Relaxed structures: Fm-3m YP(100) on Ia-3 In2O3(110)

9 cells of YP(100) on 2 of In2O3(110), with [01-3] along [1-1-1]; the film is strained by +3.4% and −2.5% in the plane and +0.2% along its normal. The learned potential PET-MAD placed the film on the substrate, for up to three pairs of terminations. DFT then relaxed up to 6 Å on each side of the interface, with the rest of the substrate held and the rest of the film rigid, and the same atoms of each slab alone.

The interface (96 In, 144 O, 45 P and 45 Y atoms), relaxed in r2SCAN+rVV10:
330
Lattice="8.7904 0 0 2.9301 16.5754 0 0 0 48" pbc="T T F"
O 5.238 4.043 7.104
O 2.308 12.331 7.104
O 7.971 2.082 7.163
O 5.041 10.369 7.163
O 3.271 1.745 7.335
O 2.666 6.654 7.334
O 9.131 10.033 7.335
O 8.526 14.941 7.334
In 1.256 2.319 7.402
In 7.116 10.606 7.402
In 7.335 4.167 7.524
In 10.249 8.286 7.517
In 4.405 12.454 7.524
In 7.319 16.573 7.517
O 9.505 4.318 7.616
O 6.776 6.248 7.637
O 6.575 12.606 7.616
O 3.846 14.536 7.637
In 4.649 6.015 7.694
In 10.509 14.303 7.694
In 4.574 2.972 8.845
In 10.434 11.259 8.845
O 9.209 7.234 9.031
O 6.278 15.522 9.031
O 5.415 0.959 9.089
O 0.979 1.196 9.126
In 1.667 5.467 9.106
O 2.485 9.247 9.089
O 6.839 9.484 9.126
In 7.527 13.754 9.106
In 7.533 1.316 9.18
In 4.603 9.604 9.18
O 3.728 4.884 9.335
O 4.901 7.501 9.329
O 9.589 13.172 9.335
O 10.761 15.788 9.329
O 6.699 3.355 9.411
In 7.112 7.342 9.427
O 3.769 11.643 9.411
In 4.182 15.63 9.427
O 0.862 4.142 10.626
O 6.722 12.43 10.626
O 3.621 2.295 10.686
O 9.481 10.582 10.686
In 4.191 0.141 10.763
In 10.051 8.429 10.763
O 6.532 5.861 10.93
O 3.602 14.149 10.93
In 1.471 2.06 11.024
In 4.378 6.213 10.989
O 2.234 6.554 11.025
In 7.332 10.348 11.024
In 10.238 14.5 10.989
O 8.094 14.841 11.025
In 7.536 3.996 11.239
In 4.606 12.284 11.239
O 8.112 1.843 11.258
O 7.958 8.263 11.31
O 5.182 10.131 11.258
O 5.028 16.551 11.31
In 1.661 5.041 12.531
In 7.522 13.329 12.531
O 5.007 0.755 12.612
O 5.007 7.531 12.608
O 2.077 9.043 12.612
O 10.867 15.818 12.608
O 3.887 4.938 12.672
O 9.748 13.225 12.672
In 4.199 2.83 12.771
In 7.129 6.974 12.771
In 10.059 11.118 12.771
In 4.199 15.262 12.771
O 1.973 2.9 12.931
O 6.29 3.239 12.871
O 8.361 5.159 12.935
O 7.833 11.188 12.931
O 3.36 11.527 12.871
O 5.431 13.447 12.935
In 7.129 1.175 13.012
In 4.199 9.463 13.012
O 8.1 8.175 14.242
O 5.17 16.462 14.242
O 1.973 6.181 14.306
In 4.199 6.355 14.325
O 7.833 14.469 14.306
In 10.059 14.642 14.325
O 8.361 2.224 14.502
O 5.431 10.512 14.502
In 4.395 0 14.566
In 7.325 4.144 14.566
O 6.29 6.064 14.63
In 1.465 8.288 14.566
In 4.395 12.431 14.566
O 3.36 14.351 14.63
In 1.661 1.933 14.806
O 3.887 2.107 14.825
In 7.522 10.221 14.806
O 9.748 10.394 14.825
O 6.55 0.113 14.889
O 3.62 8.401 14.889
In 7.522 7.113 16.119
In 4.592 15.4 16.119
O 6.29 3.129 16.197
O 3.887 5.387 16.2
O 3.36 11.416 16.197
O 9.748 13.675 16.2
O 8.361 5.049 16.26
O 5.431 13.336 16.26
In 7.522 1.314 16.36
In 1.661 5.458 16.36
In 4.592 9.601 16.36
In 7.522 13.745 16.36
O 0.853 0.757 16.524
O 1.973 3.35 16.46
O 9.644 7.533 16.52
O 6.713 9.045 16.524
O 7.833 11.638 16.46
O 6.713 15.82 16.52
In 4.199 3.247 16.601
In 10.059 11.534 16.601
O 3.783 8.286 17.831
O 9.644 16.573 17.831
In 7.129 4.283 17.914
O 6.55 6.439 17.895
In 4.199 12.57 17.914
O 3.62 14.727 17.895
O 3.62 1.735 18.091
O 9.481 10.023 18.091
In 1.465 2.072 18.154
O 8.1 2.408 18.218
In 4.395 6.216 18.154
In 7.325 10.36 18.154
O 5.17 10.696 18.218
In 10.256 14.503 18.154
O 2.24 5.992 18.414
In 1.661 8.149 18.395
O 8.1 14.28 18.414
In 7.522 16.436 18.395
O 5.007 4.146 18.478
O 10.867 12.434 18.478
In 7.522 0.897 19.708
In 4.592 9.185 19.708
O 0.957 0.794 19.849
O 2.077 3.387 19.785
O 7.937 4.899 19.789
O 6.818 9.082 19.849
O 7.937 11.675 19.785
O 5.007 13.186 19.789
In 4.199 2.83 19.949
In 7.129 6.974 19.949
In 10.059 11.118 19.949
In 4.199 15.262 19.949
O 9.22 7.383 20.048
O 6.29 15.671 20.048
O 5.431 1.015 20.112
O 4.903 7.044 20.108
O 2.501 9.303 20.112
O 10.763 15.332 20.108
In 1.269 5.319 20.189
In 7.129 13.606 20.189
O 5.17 4.031 21.42
O 2.24 12.319 21.42
O 7.833 2.037 21.483
In 1.269 2.211 21.503
O 4.903 10.325 21.483
In 7.129 10.499 21.503
In 4.395 0 21.743
In 7.325 4.144 21.743
O 2.501 6.368 21.679
In 1.465 8.288 21.743
In 4.395 12.431 21.743
O 8.361 14.655 21.679
O 3.36 1.92 21.807
O 9.22 10.208 21.807
In 4.592 6.077 21.984
O 6.818 6.25 22.003
In 10.452 14.364 21.984
O 3.887 14.538 22.003
O 9.481 4.257 22.066
O 6.551 12.545 22.066
In 10.513 11.235 23.247
In 4.562 2.996 23.329
O 6.769 9.451 23.317
O 6.349 15.559 23.338
O 5.437 0.949 23.43
O 0.963 1.317 23.413
O 9.157 7.235 23.419
In 7.516 1.349 23.519
O 2.47 9.144 23.487
In 4.569 9.525 23.485
In 7.597 13.748 23.486
In 1.589 5.446 23.595
O 3.833 11.619 23.581
O 10.808 15.818 23.611
O 6.699 3.45 23.743
O 4.838 7.407 23.719
O 9.738 13.181 23.711
In 4.264 15.737 23.687
O 3.67 4.887 23.788
In 7.03 7.333 23.822
O 9.294 10.508 24.808
O 6.818 12.458 24.917
In 4.265 0.129 25.072
O 3.634 2.266 25.133
In 9.9 8.436 25.129
O 3.83 14.194 25.134
O 9.475 4.167 25.275
In 7.235 10.366 25.265
In 10.456 14.5 25.279
O 8.237 14.866 25.311
In 1.41 2.035 25.407
In 4.718 12.303 25.375
O 6.3 5.875 25.498
O 2.113 6.617 25.5
O 5.182 10.086 25.526
O 5.117 16.528 25.542
O 8.02 1.77 25.576
In 4.191 6.153 25.558
O 7.776 8.308 25.642
In 7.328 4.005 25.729
O 3.054 11.489 26.253
In 9.875 11.332 26.643
In 7.678 13.447 26.808
In 1.352 5.271 27.033
O 9.889 13.365 26.969
In 4.56 15.157 26.964
O 11.197 15.609 27.009
O 4.961 0.42 27.12
O 10.372 9.308 27.147
In 3.766 9.705 27.069
In 7.065 0.864 27.177
In 4.021 2.578 27.223
O 3.391 4.71 27.209
In 6.725 7.342 27.168
O 4.605 7.729 27.154
O 7.798 11.286 27.22
O 5.583 13.138 27.225
O 6.241 3.02 27.276
O 1.888 1.981 27.418
O 8.225 5.895 27.468
Y 10.969 14.231 28.889
Y 6.222 11.902 29.066
Y 1.333 1.297 29.388
P 7.202 9.063 29.374
Y 9.873 9.762 29.371
P 3.619 10.913 29.378
P 4.966 15.125 29.43
Y 7.656 16.091 29.395
P 8.442 13.432 29.502
P 7.417 0.375 29.613
Y 6.594 3.089 29.55
P 9.261 3.878 29.581
Y 3.108 4.756 29.629
P 5.664 5.661 29.642
P 2.059 7.277 29.594
Y 4.644 8.17 29.643
Y 8.274 6.417 29.693
P 3.988 2.151 29.755
P 9.777 10.245 32.248
P 6.175 12.074 32.227
P 2.568 13.947 32.222
Y 7.188 9.336 32.342
Y 3.588 11.184 32.276
Y 8.75 13.063 32.256
Y 5.159 14.873 32.289
P 7.776 15.835 32.319
Y 7.489 0.148 32.389
P 1.313 1.064 32.363
P 6.562 2.918 32.411
Y 9.178 3.797 32.412
P 2.988 4.74 32.436
Y 5.597 5.645 32.44
Y 1.999 7.468 32.419
P 4.595 8.411 32.401
Y 3.932 1.988 32.453
P 8.194 6.569 32.456
P 7.504 0.136 35.193
Y 1.319 1.056 35.193
P 3.923 1.977 35.193
Y 6.528 2.898 35.193
P 9.132 3.819 35.193
Y 2.946 4.74 35.193
P 5.551 5.661 35.193
Y 8.155 6.582 35.193
P 1.97 7.503 35.193
Y 4.574 8.423 35.193
P 7.179 9.344 35.193
Y 9.783 10.265 35.193
P 3.598 11.186 35.193
Y 6.202 12.107 35.193
P 8.807 13.028 35.193
Y 2.621 13.948 35.193
P 5.225 14.869 35.193
Y 7.83 15.79 35.193
Y 7.504 0.138 38.038
P 1.316 1.06 38.01
Y 3.922 1.98 38.038
P 6.526 2.902 38.01
Y 9.131 3.821 38.038
P 2.944 4.743 38.01
Y 5.55 5.663 38.038
P 8.153 6.585 38.01
Y 1.969 7.505 38.038
P 4.572 8.427 38.01
Y 7.178 9.346 38.038
P 9.781 10.268 38.01
Y 3.597 11.188 38.038
P 6.2 12.11 38.01
Y 8.806 13.03 38.038
P 2.619 13.952 38.01
Y 5.225 14.871 38.038
P 7.828 15.794 38.01
Y 1.319 1.06 40.761
Y 6.528 2.902 40.761
Y 2.947 4.744 40.761
Y 8.156 6.586 40.761
Y 4.575 8.427 40.761
Y 9.784 10.269 40.761
Y 6.202 12.111 40.761
Y 2.621 13.952 40.761
Y 7.83 15.794 40.761
P 7.505 0.14 40.885
P 3.924 1.981 40.885
P 9.133 3.823 40.885
P 5.552 5.665 40.885
P 1.971 7.506 40.885
P 7.18 9.348 40.885
P 3.599 11.19 40.885
P 8.808 13.031 40.885
P 5.226 14.873 40.885

The strained slab of Fm-3m YP(100) alone (45 P and 45 Y atoms), relaxed in r2SCAN+rVV10:
90
Lattice="8.7904 0 0 2.9301 16.5754 0 0 0 25.6" pbc="T T F"
P 7.507 0.14 7.108
P 3.926 1.982 7.108
P 9.135 3.823 7.108
P 5.554 5.665 7.108
P 1.972 7.507 7.108
P 7.181 9.348 7.108
P 3.6 11.19 7.108
P 8.809 13.032 7.108
P 5.228 14.873 7.108
Y 1.321 1.06 7.232
Y 6.53 2.902 7.232
Y 2.949 4.744 7.232
Y 8.158 6.585 7.232
Y 4.576 8.427 7.232
Y 9.785 10.269 7.232
Y 6.204 12.111 7.232
Y 2.623 13.952 7.232
Y 7.832 15.794 7.232
Y 7.506 0.137 9.955
P 1.318 1.061 9.982
Y 3.924 1.979 9.955
P 6.527 2.902 9.982
Y 9.133 3.821 9.955
P 2.946 4.744 9.982
Y 5.552 5.662 9.955
P 8.155 6.586 9.982
Y 1.971 7.504 9.955
P 4.574 8.428 9.982
Y 7.18 9.346 9.955
P 9.783 10.269 9.982
Y 3.599 11.188 9.955
P 6.202 12.111 9.982
Y 8.808 13.029 9.955
P 2.62 13.953 9.982
Y 5.227 14.871 9.955
P 7.83 15.794 9.982
P 7.507 0.136 12.8
Y 1.321 1.057 12.8
P 3.926 1.978 12.8
Y 6.53 2.899 12.8
P 9.135 3.82 12.8
Y 2.949 4.74 12.8
P 5.553 5.661 12.8
Y 8.158 6.582 12.8
P 1.972 7.503 12.8
Y 4.577 8.424 12.8
P 7.181 9.345 12.8
Y 9.786 10.266 12.8
P 3.6 11.186 12.8
Y 6.205 12.107 12.8
P 8.809 13.028 12.8
Y 2.623 13.949 12.8
P 5.228 14.87 12.8
Y 7.833 15.791 12.8
Y 7.506 0.138 15.645
P 1.319 1.06 15.617
Y 3.925 1.98 15.645
P 6.528 2.902 15.617
Y 9.134 3.822 15.645
P 2.947 4.744 15.617
Y 5.553 5.663 15.645
P 8.156 6.586 15.617
Y 1.972 7.505 15.645
P 4.575 8.427 15.617
Y 7.181 9.347 15.645
P 9.784 10.269 15.617
Y 3.599 11.188 15.645
P 6.202 12.111 15.617
Y 8.809 13.03 15.645
P 2.621 13.953 15.617
Y 5.227 14.872 15.645
P 7.83 15.794 15.617
Y 1.321 1.061 18.368
Y 6.531 2.903 18.368
Y 2.949 4.744 18.368
Y 8.158 6.586 18.368
Y 4.577 8.428 18.368
Y 9.786 10.269 18.368
Y 6.205 12.111 18.368
Y 2.624 13.953 18.368
Y 7.833 15.794 18.368
P 7.508 0.14 18.492
P 3.927 1.982 18.492
P 9.136 3.823 18.492
P 5.555 5.665 18.492
P 1.973 7.507 18.492
P 7.183 9.348 18.492
P 3.601 11.19 18.492
P 8.81 13.032 18.492
P 5.229 14.874 18.492

The interface (96 In, 144 O, 45 P and 45 Y atoms), relaxed in r2SCAN+rVV10:
330
Lattice="8.7904 0 0 2.9301 16.5754 0 0 0 48" pbc="T T F"
O 0.902 1.306 7.123
O 9.11 7.02 7.115
O 6.762 9.594 7.123
O 6.18 15.307 7.115
O 5.418 1.057 7.223
O 2.488 9.345 7.223
In 4.798 3.086 7.339
O 3.664 4.838 7.293
In 10.658 11.373 7.339
O 9.524 13.126 7.293
In 7.545 1.299 7.423
O 6.845 3.385 7.37
In 1.691 5.518 7.389
O 5 7.516 7.413
In 4.615 9.586 7.423
O 3.915 11.672 7.37
In 7.551 13.806 7.389
O 10.861 15.803 7.413
In 7.106 7.495 7.561
In 4.176 15.783 7.561
In 4.213 0.156 8.74
O 0.865 4.147 8.704
In 10.073 8.443 8.74
O 6.725 12.435 8.704
O 3.604 2.319 8.86
O 9.464 10.607 8.86
In 1.469 2.082 9.038
O 6.551 5.867 8.992
In 4.423 6.233 8.98
In 7.329 10.369 9.038
O 3.621 14.155 8.992
In 10.284 14.521 8.98
O 2.29 6.598 9.135
O 8.15 14.885 9.135
In 7.544 4.022 9.287
In 4.614 12.309 9.287
O 2.134 0.012 9.39
O 8.132 1.901 9.421
O 7.994 8.3 9.39
O 5.202 10.189 9.421
In 1.678 5.042 10.624
In 7.538 13.329 10.624
O 5.002 0.757 10.68
O 3.889 4.952 10.699
O 5.016 7.529 10.684
O 2.072 9.045 10.68
O 9.749 13.239 10.699
O 10.876 15.817 10.684
In 7.128 6.976 10.85
In 4.197 15.264 10.85
In 4.196 2.835 10.887
In 10.056 11.123 10.887
O 1.969 2.919 11.014
O 6.278 3.258 10.952
O 8.374 5.165 11.001
O 7.829 11.207 11.014
O 3.348 11.546 10.952
O 5.444 13.452 11.001
In 7.112 1.171 11.111
In 4.182 9.459 11.111
O 8.1 8.175 12.314
O 5.17 16.462 12.314
O 1.973 6.181 12.378
In 4.199 6.355 12.396
O 7.833 14.469 12.378
In 10.059 14.642 12.396
In 4.395 0 12.637
O 8.361 2.224 12.573
In 7.325 4.144 12.637
In 1.465 8.288 12.637
O 5.431 10.512 12.573
In 4.395 12.431 12.637
O 6.29 6.064 12.701
O 3.36 14.351 12.701
In 1.661 1.933 12.878
O 3.887 2.107 12.897
In 7.522 10.221 12.878
O 9.748 10.394 12.897
O 6.55 0.113 12.96
O 3.62 8.401 12.96
In 7.522 7.113 14.191
In 4.592 15.4 14.191
O 6.29 3.129 14.268
O 8.361 5.049 14.332
O 3.887 5.387 14.272
O 3.36 11.416 14.268
O 5.431 13.336 14.332
O 9.748 13.675 14.272
In 7.522 1.314 14.431
In 1.661 5.458 14.431
In 4.592 9.601 14.431
In 7.522 13.745 14.431
O 1.973 3.35 14.531
O 7.833 11.638 14.531
O 0.853 0.757 14.595
O 9.644 7.533 14.591
O 6.713 9.045 14.595
O 6.713 15.82 14.591
In 4.199 3.247 14.672
In 10.059 11.534 14.672
O 3.783 8.286 15.902
O 9.644 16.573 15.902
In 7.129 4.283 15.985
O 6.55 6.439 15.966
In 4.199 12.57 15.985
O 3.62 14.727 15.966
O 3.62 1.735 16.162
In 1.465 2.072 16.226
In 4.395 6.216 16.226
O 9.481 10.023 16.162
In 7.325 10.36 16.226
In 10.256 14.503 16.226
O 8.1 2.408 16.29
O 5.17 10.696 16.29
O 5.007 4.146 16.549
O 2.24 5.992 16.485
In 1.661 8.149 16.466
O 10.867 12.434 16.549
O 8.1 14.28 16.485
In 7.522 16.436 16.466
In 7.522 0.897 17.779
In 4.592 9.185 17.779
O 0.957 0.794 17.92
O 2.077 3.387 17.857
O 7.937 4.899 17.86
O 6.818 9.082 17.92
O 7.937 11.675 17.857
O 5.007 13.186 17.86
In 4.199 2.83 18.02
In 7.129 6.974 18.02
In 10.059 11.118 18.02
In 4.199 15.262 18.02
O 9.22 7.383 18.12
O 6.29 15.671 18.12
O 5.431 1.015 18.184
O 4.903 7.044 18.18
O 2.501 9.303 18.184
O 10.763 15.332 18.18
In 1.269 5.319 18.261
In 7.129 13.606 18.261
O 5.17 4.031 19.491
O 2.24 12.319 19.491
O 7.833 2.037 19.555
In 1.269 2.211 19.574
O 4.903 10.325 19.555
In 7.129 10.499 19.574
In 4.395 0 19.814
In 7.325 4.144 19.814
O 2.501 6.368 19.751
In 1.465 8.288 19.814
In 4.395 12.431 19.814
O 8.361 14.655 19.751
O 3.36 1.92 19.878
O 9.22 10.208 19.878
O 9.481 4.257 20.138
In 4.592 6.077 20.055
O 6.818 6.25 20.074
O 6.551 12.545 20.138
In 10.452 14.364 20.055
O 3.887 14.538 20.074
O 0.957 1.243 21.449
In 4.592 2.969 21.368
O 9.22 7.272 21.445
O 6.818 9.531 21.449
In 10.452 11.257 21.368
O 6.29 15.56 21.445
O 5.431 0.905 21.509
O 2.501 9.192 21.509
In 7.522 1.314 21.609
In 1.661 5.458 21.609
In 4.592 9.601 21.609
In 7.522 13.745 21.609
O 4.903 7.494 21.709
O 10.763 15.781 21.709
O 6.713 3.389 21.769
O 3.783 4.901 21.772
In 7.129 7.391 21.849
O 3.783 11.677 21.769
O 9.644 13.189 21.772
In 4.199 15.678 21.849
O 6.63 12.409 23.012
O 9.43 10.539 23.093
In 4.209 0.172 23.163
O 3.687 2.334 23.194
O 0.901 4.207 23.2
In 10.045 8.422 23.158
In 7.27 10.346 23.331
O 3.63 14.155 23.301
In 10.241 14.528 23.312
In 1.537 2.104 23.423
O 6.578 5.884 23.416
In 4.423 6.189 23.445
O 8.055 14.852 23.431
O 2.287 6.593 23.532
In 4.525 12.262 23.637
O 2.08 0.024 23.678
O 8.184 1.893 23.702
In 7.563 4.003 23.665
O 7.918 8.291 23.742
O 5.096 10.072 23.675
O 9.672 13.14 24.81
In 7.416 13.287 24.834
O 10.867 15.842 24.874
O 5.195 0.802 24.974
In 1.768 5.064 25.116
O 1.813 9.035 25.145
In 4.191 15.229 25.144
O 3.925 4.957 25.16
O 5.089 7.504 25.222
O 7.656 11.136 25.228
In 9.893 11.102 25.174
O 3.193 11.477 25.199
In 4.362 2.833 25.329
In 7.182 7.076 25.265
O 2.153 2.868 25.44
O 6.501 3.203 25.419
In 4.079 9.46 25.439
O 5.335 13.325 25.38
O 8.441 5.35 25.489
In 7.317 1.179 25.573
In 10.005 14.49 26.407
O 5.424 16.27 26.417
O 7.925 14.292 26.554
In 7.505 16.302 26.728
In 4.253 6.45 26.917
In 4.052 12.454 26.894
O 3.192 14.37 26.881
O 2.086 6.229 27.034
O 7.821 8.296 26.988
O 5.121 10.586 26.966
In 1.926 1.561 27.122
In 7.631 4.151 27.058
In 10.11 8.297 27.075
In 7.258 10.45 27.13
O 8.703 2.288 27.157
O 3.443 8.608 27.259
O 9.374 11.153 27.27
O 9.705 16.453 27.267
O 4.093 1.702 27.384
O 5.825 5.145 27.421
Y 4.014 9.848 29.048
Y 9.25 11.842 29.309
Y 10.587 15.937 29.264
P 8.354 5.381 29.424
Y 7.464 8.066 29.416
P 3.109 12.653 29.366
P 1.54 0.097 29.502
Y 2.166 6.253 29.486
P 4.819 7.224 29.545
P 6.608 10.976 29.535
P 8.091 14.817 29.52
Y 4.136 1.097 29.595
P 3.03 3.67 29.558
Y 5.661 4.567 29.556
P 10.072 8.998 29.554
Y 5.561 13.926 29.621
P 6.681 1.976 29.675
Y 9.241 2.741 29.657
P 7.44 8.208 32.3
Y 10.071 9.135 32.34
P 3.889 10.059 32.29
Y 6.501 10.956 32.335
P 9.119 11.905 32.295
Y 2.914 12.798 32.301
P 5.504 13.774 32.32
Y 8.141 14.7 32.328
P 10.711 15.604 32.286
P 4.151 0.895 32.407
Y 6.748 1.806 32.405
P 0.562 2.728 32.413
Y 3.165 3.655 32.389
P 5.768 4.585 32.404
Y 8.375 5.468 32.377
P 2.194 6.386 32.353
Y 4.81 7.324 32.357
Y 4.48 16.567 32.364
Y 4.179 0.87 35.181
P 6.784 1.791 35.181
Y 0.598 2.712 35.181
P 3.203 3.633 35.181
Y 5.807 4.554 35.181
P 8.412 5.474 35.181
Y 2.226 6.395 35.181
P 4.83 7.316 35.181
Y 7.435 8.237 35.181
P 10.04 9.158 35.181
Y 3.854 10.079 35.181
P 6.458 10.999 35.181
Y 9.063 11.92 35.181
P 2.877 12.841 35.181
Y 5.482 13.762 35.181
P 8.086 14.683 35.181
Y 10.691 15.604 35.181
P 4.505 16.525 35.181
P 4.177 0.874 37.998
Y 6.783 1.793 38.026
P 0.596 2.715 37.998
Y 3.202 3.635 38.026
P 5.805 4.557 37.998
Y 8.411 5.476 38.026
P 2.224 6.399 37.998
Y 4.83 7.318 38.026
P 7.433 8.241 37.998
Y 10.039 9.16 38.026
P 3.852 10.082 37.998
Y 6.458 11.002 38.026
P 9.061 11.924 37.998
Y 2.876 12.843 38.026
P 5.479 13.766 37.998
Y 8.085 14.685 38.026
P 10.689 15.607 37.998
Y 4.504 16.527 38.026
Y 4.18 0.874 40.748
Y 0.599 2.716 40.748
Y 5.808 4.557 40.748
Y 2.226 6.399 40.748
Y 7.435 8.241 40.748
Y 3.854 10.082 40.748
Y 9.063 11.924 40.748
Y 5.482 13.766 40.748
Y 10.691 15.608 40.748
P 6.785 1.795 40.872
P 3.204 3.636 40.872
P 8.413 5.478 40.872
P 4.832 7.32 40.872
P 10.041 9.162 40.872
P 6.46 11.003 40.872
P 2.878 12.845 40.872
P 8.087 14.687 40.872
P 4.506 16.528 40.872
